Relaxed structures from a DFT study of H2 adsorbed on Al-terminated θ-CuAl2(001) precovered with 4.8 N(CH3)2 per nm²

They can include metastable forms and reference structures, such as a clean host or a free molecule. Learned potentials proposed many of the starting structures, and made any amorphous part.

A slab (Al64C14Cu24H42N7), relaxed in rev-vdW-DF2 with the first 48 atoms held:
151
Lattice="12.0884 0 0 0 12.0884 0 0 0 25" pbc="T T F"
Al 3.979 0.957 6
Al 10.023 0.957 6
Al 0.957 2.065 6
Al 7.001 2.065 6
Al 5.088 3.979 6
Al 11.132 3.979 6
Al 2.065 5.088 6
Al 8.11 5.088 6
Al 3.979 7.001 6
Al 10.023 7.001 6
Al 0.957 8.11 6
Al 7.001 8.11 6
Al 5.088 10.023 6
Al 11.132 10.023 6
Al 2.065 11.132 6
Al 8.11 11.132 6
Cu 0 0 7.218
Cu 6.044 0 7.218
Cu 3.022 3.022 7.218
Cu 9.066 3.022 7.218
Cu 0 6.044 7.218
Cu 6.044 6.044 7.218
Cu 3.022 9.066 7.218
Cu 9.066 9.066 7.218
Al 2.065 0.957 8.435
Al 8.11 0.957 8.435
Al 5.088 2.065 8.435
Al 11.132 2.065 8.435
Al 0.957 3.979 8.435
Al 7.001 3.979 8.435
Al 3.979 5.088 8.435
Al 10.023 5.088 8.435
Al 2.065 7.001 8.435
Al 8.11 7.001 8.435
Al 5.088 8.11 8.435
Al 11.132 8.11 8.435
Al 0.957 10.023 8.435
Al 7.001 10.023 8.435
Al 3.979 11.132 8.435
Al 10.023 11.132 8.435
Cu 0 0 9.653
Cu 6.044 0 9.653
Cu 3.022 3.022 9.653
Cu 9.066 3.022 9.653
Cu 0 6.044 9.653
Cu 6.044 6.044 9.653
Cu 3.022 9.066 9.653
Cu 9.066 9.066 9.653
Al 3.96 0.901 10.685
Al 10.039 0.936 10.717
Al 2.043 5.096 10.679
Al 3.901 6.992 10.718
Al 9.99 7.004 10.734
Al 2.048 11.113 10.712
Al 5.106 3.923 10.825
Al 0.936 8.13 10.821
Al 6.959 8.108 10.775
Al 8.161 11.137 10.792
Al 0.935 2.086 10.874
Al 7.027 2.095 10.871
Al 11.104 4.032 10.887
Al 8.034 5.083 10.861
Al 11.086 10.029 10.875
Al 5.04 10.08 10.863
Cu 3.022 2.948 12.108
Cu 5.914 6.023 12.064
Cu 9.059 9.011 12.144
Cu 3.006 9.115 12.148
Cu 6.189 0.005 12.18
Cu 12.007 0.041 12.215
Cu 0.007 6.126 12.175
Cu 8.962 3.146 12.326
Al 3.695 5.278 12.83
Al 2.403 0.569 12.867
Al 8.506 0.769 12.927
Al 9.796 5.458 12.92
Al 6.915 9.852 12.923
Al 0.892 9.971 12.92
Al 5.159 2.076 12.972
Al 11.22 2.268 12.969
Al 5.01 8.116 12.998
Al 1.179 4.236 13.138
Al 7.746 7.104 13.397
Al 11.075 8.036 13.353
Al 1.913 7.267 13.52
Al 6.988 4.467 13.617
Al 10.336 10.556 13.62
Al 4.383 11.063 13.704
N 0.148 3.204 14.523
N 5.881 3.057 14.59
N 9.215 11.897 14.591
H 1.727 1.808 14.778
H 7.609 1.877 14.897
H 11.069 4.936 14.946
H 10.895 1.03 14.977
H 4.141 4.263 14.978
H 7.933 10.241 15.013
N 7.207 5.939 15.066
H 5.145 6.506 15.097
N 10.711 9.136 15.083
H 7.198 11.813 15.344
C 6.711 2.187 15.449
C 1.012 2.376 15.39
C 11.321 3.966 15.405
N 2.067 7.258 15.375
H 8.772 8.301 15.36
H 0.599 9.863 15.44
C 8.14 11.257 15.386
C 10.021 0.633 15.513
C 4.745 3.474 15.453
H 1.447 5.265 15.535
H 3.025 9.128 15.54
H 10.383 3.418 15.594
N 4.481 11.102 15.57
H 2.825 0.303 15.703
H 4.08 2.617 15.656
H 9.186 5.463 15.653
H 6.14 1.296 15.764
C 6.01 6.434 15.776
H 9.443 1.473 15.936
C 9.675 8.542 15.943
H 5.988 9.662 15.876
H 0.432 1.662 15.999
C 11.829 9.449 15.993
H 1.592 3.017 16.079
C 8.199 5.617 16.107
C 1.793 6.094 16.172
H 6.202 7.435 16.203
C 2.769 8.249 16.15
H 10.399 0.021 16.351
H 7.038 2.728 16.356
H 5.116 3.852 16.419
H 11.802 4.176 16.373
H 10.06 7.613 16.396
H 8.445 11.155 16.44
C 3.51 11.834 16.358
H 0.083 8.542 16.517
C 5.331 10.331 16.451
H 5.731 5.77 16.612
H 3.713 7.837 16.567
H 7.915 4.703 16.66
H 2.699 5.739 16.715
H 8.275 6.431 16.849
H 9.386 9.215 16.77
H 11.514 10.191 16.751
H 1.011 6.274 16.946
H 3.997 0.472 17.048
H 2.182 8.599 17.029
H 2.895 11.159 16.994
H 4.739 9.7 17.145
H 5.964 10.981 17.095
